Relaxed structures: P63/mmc Zr3Al3C5(0001) on P212121 BaSiO3(001)

8 cells of Zr3Al3C5(0001) on 3 of BaSiO3(001), with [1-100] along [010]; the film is strained by +2.5% and −3.7% in the plane and +0.5% along its normal. The learned potential PET-MAD placed the film on the substrate, for up to three pairs of terminations. DFT then relaxed up to 6 Å on each side of the interface, with the rest of the substrate held and the rest of the film rigid, and the same atoms of each slab alone.

The strained slab of P63/mmc Zr3Al3C5(0001) alone (24 Al, 40 C and 24 Zr atoms), relaxed in r2SCAN+rVV10:
88
Lattice="0 5.5765 0 -13.7083 0 0 0 0 25.6" pbc="T T F"
Al -13.476 0.353 6.776
Al -10.049 0.353 6.776
Al -6.622 0.353 6.776
Al -3.195 0.353 6.776
Al -11.762 3.141 6.776
Al -8.335 3.141 6.776
Al -4.908 3.141 6.776
Al -1.481 3.141 6.776
C -13.476 2.24 7.314
C -10.049 2.24 7.313
C -6.622 2.24 7.314
C -3.195 2.24 7.314
C -11.762 5.029 7.313
C -8.335 5.029 7.314
C -4.908 5.029 7.313
C -1.481 5.029 7.314
Zr -11.763 1.254 9.036
Zr -8.335 1.254 9.036
Zr -4.909 1.254 9.036
Zr -1.482 1.254 9.036
Zr -13.476 4.042 9.036
Zr -10.049 4.042 9.036
Zr -6.622 4.042 9.036
Zr -3.195 4.042 9.036
C -13.476 0.353 10.255
C -10.049 0.353 10.255
C -6.622 0.353 10.255
C -3.195 0.353 10.255
C -11.763 3.141 10.255
C -8.336 3.141 10.255
C -4.909 3.141 10.255
C -1.482 3.141 10.255
Zr -13.476 2.221 11.66
Zr -10.049 2.221 11.659
Zr -6.622 2.221 11.66
Zr -3.195 2.221 11.659
Zr -11.763 5.009 11.659
Zr -8.336 5.009 11.66
Zr -4.909 5.009 11.659
Zr -1.482 5.009 11.66
C -11.763 1.291 13.053
C -8.336 1.291 13.053
C -4.909 1.291 13.053
C -1.482 1.291 13.053
C -13.477 4.079 13.053
C -10.05 4.079 13.053
C -6.622 4.079 13.053
C -3.196 4.079 13.053
Zr -13.476 0.382 14.312
Zr -10.049 0.382 14.312
Zr -6.622 0.382 14.312
Zr -3.195 0.382 14.312
Zr -11.763 3.17 14.312
Zr -8.336 3.17 14.312
Zr -4.909 3.17 14.312
Zr -1.482 3.17 14.312
C -13.475 2.222 15.748
C -10.048 2.222 15.748
C -6.621 2.222 15.748
C -3.194 2.222 15.748
C -11.761 5.01 15.748
C -8.334 5.01 15.748
C -4.907 5.01 15.748
C -1.48 5.01 15.748
Al -11.761 1.303 16.627
Al -8.334 1.303 16.627
Al -4.907 1.303 16.627
Al -1.48 1.303 16.627
Al -13.475 4.092 16.627
Al -10.048 4.092 16.627
Al -6.621 4.092 16.627
Al -3.194 4.092 16.627
C -11.765 1.323 18.595
C -8.338 1.323 18.595
C -4.911 1.323 18.595
C -1.484 1.323 18.595
C -13.479 4.111 18.595
C -10.052 4.111 18.595
C -6.625 4.111 18.595
C -3.198 4.111 18.595
Al -13.479 2.2 18.803
Al -10.052 2.2 18.803
Al -6.625 2.2 18.803
Al -3.198 2.2 18.803
Al -11.766 4.988 18.803
Al -8.339 4.988 18.803
Al -4.912 4.988 18.803
Al -1.484 4.988 18.803

The interface (24 Al, 18 Ba, 40 C, 54 O, 18 Si and 24 Zr atoms), relaxed in r2SCAN+rVV10:
178
Lattice="0 5.5765 0 -13.7083 0 0 0 0 44.8" pbc="T T F"
O -10.235 2.272 6.971
O -5.666 2.272 6.971
O -1.097 2.272 6.971
Ba -12.45 3.793 7.262
Ba -7.881 3.793 7.262
Ba -3.311 3.793 7.262
O -10.241 5.154 7.758
O -5.672 5.154 7.758
O -1.102 5.154 7.758
Si -9.937 1.128 8.028
Si -5.368 1.128 8.028
Si -0.798 1.128 8.028
O -12.868 1.173 8.409
O -8.299 1.173 8.409
O -3.729 1.173 8.409
O -10.582 1.515 9.538
O -6.013 1.515 9.538
O -1.443 1.515 9.538
Si -12.206 1.656 9.856
Si -7.636 1.656 9.856
Si -3.067 1.656 9.856
O -12.503 3.227 10.046
O -7.934 3.227 10.046
O -3.364 3.227 10.046
Ba -10.164 4.535 10.712
Ba -5.594 4.535 10.712
Ba -1.025 4.535 10.712
O -12.549 0.664 11.061
O -7.98 0.664 11.061
O -3.41 0.664 11.061
O -10.297 3.43 13.095
O -5.727 3.43 13.095
O -1.158 3.43 13.095
Ba -12.654 1.756 13.418
Ba -8.085 1.756 13.418
Ba -3.515 1.756 13.418
O -10.31 0.448 14.006
O -5.74 0.448 14.006
O -1.171 0.448 14.006
Si -10.61 4.471 14.269
Si -6.04 4.471 14.269
Si -1.471 4.471 14.269
O -12.232 4.358 14.638
O -7.663 4.358 14.638
O -3.093 4.358 14.638
O -9.948 4.007 15.727
O -5.378 4.007 15.727
O -0.809 4.007 15.727
Si -12.895 3.893 16.096
Si -8.325 3.893 16.096
Si -3.756 3.893 16.096
O -12.595 2.341 16.359
O -8.025 2.341 16.359
O -3.456 2.341 16.359
Ba -10.37 1.032 16.947
Ba -5.8 1.032 16.947
Ba -1.231 1.032 16.947
O -12.582 4.935 17.27
O -8.012 4.935 17.27
O -3.443 4.935 17.27
O -1.031 2.158 19.223
O -10.21 2.125 19.302
O -5.638 2.034 19.504
Ba -12.453 3.8 19.572
Ba -7.873 3.764 19.637
Ba -3.353 3.762 19.658
O -10.216 5.093 20.149
O -1.177 5.157 20.161
O -5.67 5.015 20.349
Si -0.776 1.109 20.402
Si -9.923 1.058 20.457
Si -5.392 0.98 20.685
O -12.869 1.077 20.808
O -8.32 1.157 20.893
O -3.789 1.025 21.143
O -1.399 1.735 21.799
O -10.62 1.495 21.902
O -6.137 1.35 22.158
Si -12.229 1.675 22.226
O -12.495 3.249 22.292
Si -7.765 1.685 22.377
Si -2.947 1.716 22.391
O -7.893 3.283 22.43
O -3.389 3.246 22.528
Ba -10.204 4.4 23.047
Ba -0.965 4.451 23.038
Ba -5.585 4.39 23.246
O -12.587 0.732 23.472
O -8.43 0.835 23.561
O -2.855 0.746 23.653
Al -12.518 0.788 25.356
Al -8.933 0.852 25.41
Al -2.359 0.812 25.467
C -10.736 5.541 25.865
C -0.561 5.521 25.901
Al -5.649 0.819 26.004
C -12.506 2.678 26.005
C -9.093 2.711 26.009
C -5.652 2.737 26.013
C -2.211 2.686 26.03
Al -7.391 3.591 25.997
Al -3.906 3.575 26.014
Al -10.806 3.578 26.086
Al -0.507 3.563 26.094
C -7.34 5.5 26.052
C -3.972 5.481 26.081
Al -10.778 5.565 27.887
Al -0.52 5.554 27.904
Al -12.505 2.63 27.982
Al -9.073 2.64 27.981
Al -2.23 2.634 27.996
Al -5.656 2.708 28.013
Al -7.412 5.499 27.996
Al -3.902 5.492 28.013
C -12.504 0.816 28.845
C -5.657 0.834 28.844
C -10.793 3.626 28.752
C -7.375 3.612 28.828
C -3.934 3.606 28.836
C -0.509 3.621 28.765
C -9.091 0.825 28.871
C -2.215 0.821 28.881
Zr -12.506 4.568 30.248
Zr -10.794 1.771 30.284
Zr -7.369 1.778 30.297
Zr -3.939 1.778 30.3
Zr -0.51 1.771 30.287
Zr -9.09 4.565 30.27
Zr -5.655 4.575 30.285
Zr -2.216 4.564 30.275
C -12.507 2.682 31.587
C -9.08 2.682 31.587
C -5.653 2.682 31.587
C -2.226 2.682 31.587
C -10.794 5.47 31.587
C -7.367 5.47 31.587
C -3.94 5.47 31.587
C -0.513 5.47 31.587
Zr -12.507 0.813 32.979
Zr -9.08 0.813 32.979
Zr -5.653 0.813 32.979
Zr -2.226 0.813 32.979
Zr -10.794 3.602 32.979
Zr -7.367 3.602 32.979
Zr -3.939 3.602 32.979
Zr -0.512 3.602 32.979
C -10.795 1.734 34.384
C -7.368 1.734 34.384
C -3.941 1.734 34.384
C -0.514 1.734 34.384
C -12.508 4.522 34.384
C -9.081 4.522 34.384
C -5.654 4.522 34.384
C -2.227 4.522 34.384
Zr -12.508 2.635 35.598
Zr -9.081 2.635 35.598
Zr -5.654 2.635 35.598
Zr -2.227 2.635 35.598
Zr -10.795 5.423 35.598
Zr -7.368 5.423 35.598
Zr -3.941 5.423 35.598
Zr -0.514 5.423 35.598
C -12.505 0.837 37.388
C -9.078 0.837 37.388
C -5.651 0.837 37.388
C -2.224 0.837 37.388
C -10.792 3.625 37.388
C -7.365 3.625 37.388
C -3.938 3.625 37.388
C -0.511 3.625 37.388
Al -10.793 1.73 37.834
Al -7.366 1.73 37.834
Al -3.939 1.73 37.834
Al -0.511 1.73 37.834
Al -12.506 4.519 37.834
Al -9.079 4.519 37.834
Al -5.652 4.519 37.834
Al -2.225 4.519 37.834

The strained slab of P63/mmc Zr3Al3C5(0001) alone (24 Al, 40 C and 24 Zr atoms), relaxed in r2SCAN+rVV10:
88
Lattice="0 5.5765 0 -13.7083 0 0 0 0 25.6" pbc="T T F"
Al -12.511 0.785 6.781
Al -9.084 0.786 6.781
Al -5.656 0.785 6.781
Al -2.229 0.785 6.781
Al -10.797 3.574 6.781
Al -7.37 3.574 6.781
Al -3.943 3.573 6.781
Al -0.516 3.573 6.781
C -12.51 2.704 6.984
C -9.084 2.705 6.984
C -5.657 2.704 6.984
C -2.229 2.704 6.985
C -10.797 5.493 6.984
C -7.37 5.493 6.984
C -3.943 5.492 6.984
C -0.516 5.492 6.985
Al -12.51 2.677 8.955
Al -9.083 2.677 8.955
Al -5.656 2.677 8.955
Al -2.229 2.677 8.955
Al -10.797 5.466 8.955
Al -7.37 5.466 8.955
Al -3.943 5.465 8.955
Al -0.515 5.465 8.955
C -12.51 0.814 9.834
C -9.083 0.814 9.834
C -5.656 0.814 9.834
C -2.229 0.814 9.834
C -10.796 3.602 9.834
C -7.369 3.602 9.834
C -3.942 3.602 9.834
C -0.515 3.602 9.834
Zr -10.796 1.763 11.268
Zr -7.369 1.763 11.268
Zr -3.942 1.763 11.268
Zr -0.515 1.763 11.268
Zr -12.51 4.551 11.268
Zr -9.083 4.551 11.268
Zr -5.656 4.551 11.268
Zr -2.229 4.551 11.268
C -12.51 2.669 12.582
C -9.083 2.669 12.582
C -5.656 2.669 12.582
C -2.228 2.669 12.582
C -10.796 5.457 12.582
C -7.369 5.457 12.582
C -3.942 5.457 12.582
C -0.515 5.457 12.582
Zr -12.51 0.8 13.974
Zr -9.082 0.8 13.974
Zr -5.655 0.8 13.974
Zr -2.228 0.8 13.974
Zr -10.796 3.588 13.974
Zr -7.369 3.588 13.974
Zr -3.942 3.588 13.974
Zr -0.515 3.588 13.974
C -10.797 1.72 15.38
C -7.37 1.72 15.38
C -3.943 1.72 15.38
C -0.516 1.72 15.38
C -12.511 4.509 15.38
C -9.084 4.509 15.38
C -5.657 4.509 15.38
C -2.23 4.509 15.38
Zr -12.511 2.621 16.594
Zr -9.084 2.621 16.594
Zr -5.657 2.621 16.594
Zr -2.23 2.621 16.594
Zr -10.797 5.41 16.594
Zr -7.37 5.41 16.594
Zr -3.943 5.41 16.594
Zr -0.516 5.41 16.594
C -12.508 0.824 18.383
C -9.081 0.824 18.383
C -5.654 0.824 18.383
C -2.227 0.824 18.383
C -10.794 3.612 18.383
C -7.367 3.612 18.383
C -3.94 3.612 18.383
C -0.513 3.612 18.383
Al -10.795 1.717 18.829
Al -7.368 1.717 18.829
Al -3.941 1.717 18.829
Al -0.514 1.717 18.829
Al -12.509 4.505 18.829
Al -9.082 4.505 18.829
Al -5.654 4.505 18.829
Al -2.227 4.505 18.829
